Relaxed structures: P3221 SiO2(10-10) on Cmc21 Si2N2O(110)

1 cell of SiO2(10-10) on 1 of Si2N2O(110), with [1-210] along [001]; the film is strained by −0.5% and −3.1% in the plane and +1.2% along its normal. The learned potential PET-MAD placed the film on the substrate, for up to three pairs of terminations. DFT then relaxed up to 6 Å on each side of the interface, with the rest of the substrate held and the rest of the film rigid, and the same atoms of each slab alone.

The strained slab of P3221 SiO2(10-10) alone (30 O and 15 Si atoms), relaxed in r2SCAN+rVV10:
45
Lattice="4.8488 0 0 0 5.2174 0 0 0 34.56" pbc="T T F"
O 1.925 3.622 6.587
O 0.74 1.005 6.896
Si 0.857 4.736 7.199
O 4.396 3.93 7.728
Si 2.92 3.385 7.829
O 3.007 1.967 8.59
O 1.948 4.632 8.714
Si 2.262 0.873 9.502
O 1 1.694 10.097
O 3.098 0.264 10.755
O 3.932 3.033 11.231
Si 0.567 2.443 11.46
Si 2.999 4.221 11.794
O 1.501 3.677 12.009
O 0.59 1.302 12.585
O 3.554 4.781 13.197
Si 4.505 0.737 13.768
O 3.555 1.911 14.339
O 0.591 0.17 14.949
O 1.5 3.013 15.527
Si 2.999 2.47 15.742
Si 0.575 4.221 16.065
O 3.925 3.677 16.279
O 3.014 1.302 16.855
O 1.13 4.781 17.468
Si 2.08 0.737 18.038
O 1.13 1.911 18.61
O 3.015 0.17 19.219
O 3.925 3.013 19.797
Si 0.574 2.47 20.012
Si 2.999 4.221 20.335
O 1.501 3.677 20.55
O 0.59 1.302 21.125
O 3.544 4.785 21.741
Si 4.505 0.734 22.303
O 3.579 1.931 22.877
O 0.58 0.148 23.489
O 1.526 3.005 24.142
Si 3.028 2.446 24.297
Si 0.583 4.223 24.625
O 3.955 3.633 24.879
O 3.028 1.207 25.342
O 1.106 4.832 26.03
Si 2.115 0.732 26.591
O 2.166 1.316 27.975

The interface (16 N, 38 O and 31 Si atoms), relaxed in r2SCAN+rVV10:
85
Lattice="4.8488 0 0 0 5.2174 0 0 0 51.84" pbc="T T F"
N 0.728 2.259 6.668
Si 2.231 2.621 7.085
O 2.815 4.103 7.195
N 3.181 1.462 7.827
Si 0.028 1.683 8.068
Si 2.426 0.007 8.348
N 0.745 0.19 8.636
O 0.22 2.77 9.303
Si 4.846 4.314 9.754
N 3.168 4.71 9.812
N 0.747 4.506 11.292
Si 2.42 4.879 11.356
O 2.679 1.174 11.886
N 3.174 3.775 12.447
Si 4.848 4.005 12.763
Si 2.423 2.328 13.001
N 0.749 2.558 13.317
O 0.255 5.16 13.877
Si 4.848 1.455 14.412
N 3.174 1.84 14.477
N 0.749 1.605 15.954
Si 2.423 1.991 16.019
O 2.679 3.503 16.555
N 3.174 0.887 17.115
Si 4.848 1.118 17.431
Si 2.423 4.658 17.669
N 0.749 4.888 17.985
O 0.255 2.272 18.546
Si 0.001 3.783 19.082
N 3.177 4.18 19.147
N 0.757 3.911 20.623
Si 2.431 4.28 20.697
O 2.705 0.535 21.321
N 3.188 3.142 21.737
Si 4.847 3.399 22.09
Si 2.446 1.74 22.374
N 0.771 1.972 22.677
O 0.152 4.57 23.187
Si 0.015 0.852 23.767
N 3.23 1.385 23.892
O 0.888 0.793 25.139
Si 2.329 1.531 25.35
O 1.888 3.03 25.822
O 3.253 0.919 26.509
O 4.501 3.915 27.025
Si 1.147 3.357 27.234
Si 3.497 5.023 27.645
O 2.058 4.415 28.032
O 1.09 2.024 28.149
O 4.103 0.403 29.007
Si 0.263 1.575 29.458
O 4.232 2.811 30.009
O 1.257 1.065 30.62
O 2.166 3.907 31.198
Si 3.665 3.365 31.413
Si 1.241 5.115 31.736
O 4.591 4.572 31.95
O 3.68 2.196 32.526
O 1.796 0.458 33.139
Si 2.746 1.632 33.709
O 1.796 2.805 34.281
O 3.681 1.065 34.89
O 4.591 3.907 35.468
Si 1.24 3.365 35.683
Si 3.666 5.115 36.006
O 2.167 4.572 36.221
O 1.256 2.196 36.796
O 4.22 0.458 37.409
Si 0.322 1.632 37.979
O 4.221 2.805 38.551
O 1.257 1.065 39.16
O 2.166 3.907 39.738
Si 3.665 3.365 39.953
Si 1.231 5.142 40.285
O 4.596 4.554 40.514
O 3.763 2.112 40.999
O 1.666 0.668 41.65
Si 2.935 1.478 42.241
O 2.606 2.897 43.08
O 3.667 0.375 43.157
Si 3.575 4.173 43.916
O 0.204 3.63 44.025
Si 1.507 2.844 44.603
O 1.379 1.388 45.022
O 2.57 3.99 45.158

The strained slab of P3221 SiO2(10-10) alone (30 O and 15 Si atoms), relaxed in r2SCAN+rVV10:
45
Lattice="4.8488 0 0 0 5.2174 0 0 0 34.56" pbc="T T F"
O 2.807 0.976 6.609
Si 2.773 1.608 7.971
O 1.777 2.739 8.536
O 3.687 1.16 9.238
O 4.616 3.936 9.699
Si 1.249 3.351 9.932
Si 3.69 5.129 10.266
O 2.188 4.57 10.425
O 1.244 2.21 11.076
O 4.24 0.423 11.692
Si 0.318 1.622 12.256
O 4.209 2.79 12.825
O 1.254 1.054 13.436
O 2.163 3.897 14.014
Si 3.662 3.354 14.229
Si 1.238 5.105 14.552
O 4.588 4.561 14.767
O 3.678 2.186 15.342
O 1.793 0.447 15.955
Si 2.743 1.621 16.525
O 1.793 2.795 17.097
O 3.678 1.054 17.706
O 4.588 3.897 18.285
Si 1.238 3.354 18.5
Si 3.663 5.105 18.822
O 2.164 4.561 19.037
O 1.253 2.186 19.613
O 4.218 0.447 20.225
Si 0.319 1.621 20.796
O 4.218 2.795 21.367
O 1.254 1.054 21.977
O 2.163 3.897 22.555
Si 3.662 3.354 22.77
Si 1.228 5.131 23.102
O 4.593 4.543 23.33
O 3.76 2.101 23.816
O 1.663 0.657 24.466
Si 2.933 1.467 25.058
O 2.603 2.886 25.896
O 3.664 0.365 25.974
Si 3.572 4.162 26.732
O 0.201 3.619 26.841
Si 1.504 2.833 27.419
O 1.377 1.377 27.838
O 2.567 3.979 27.974
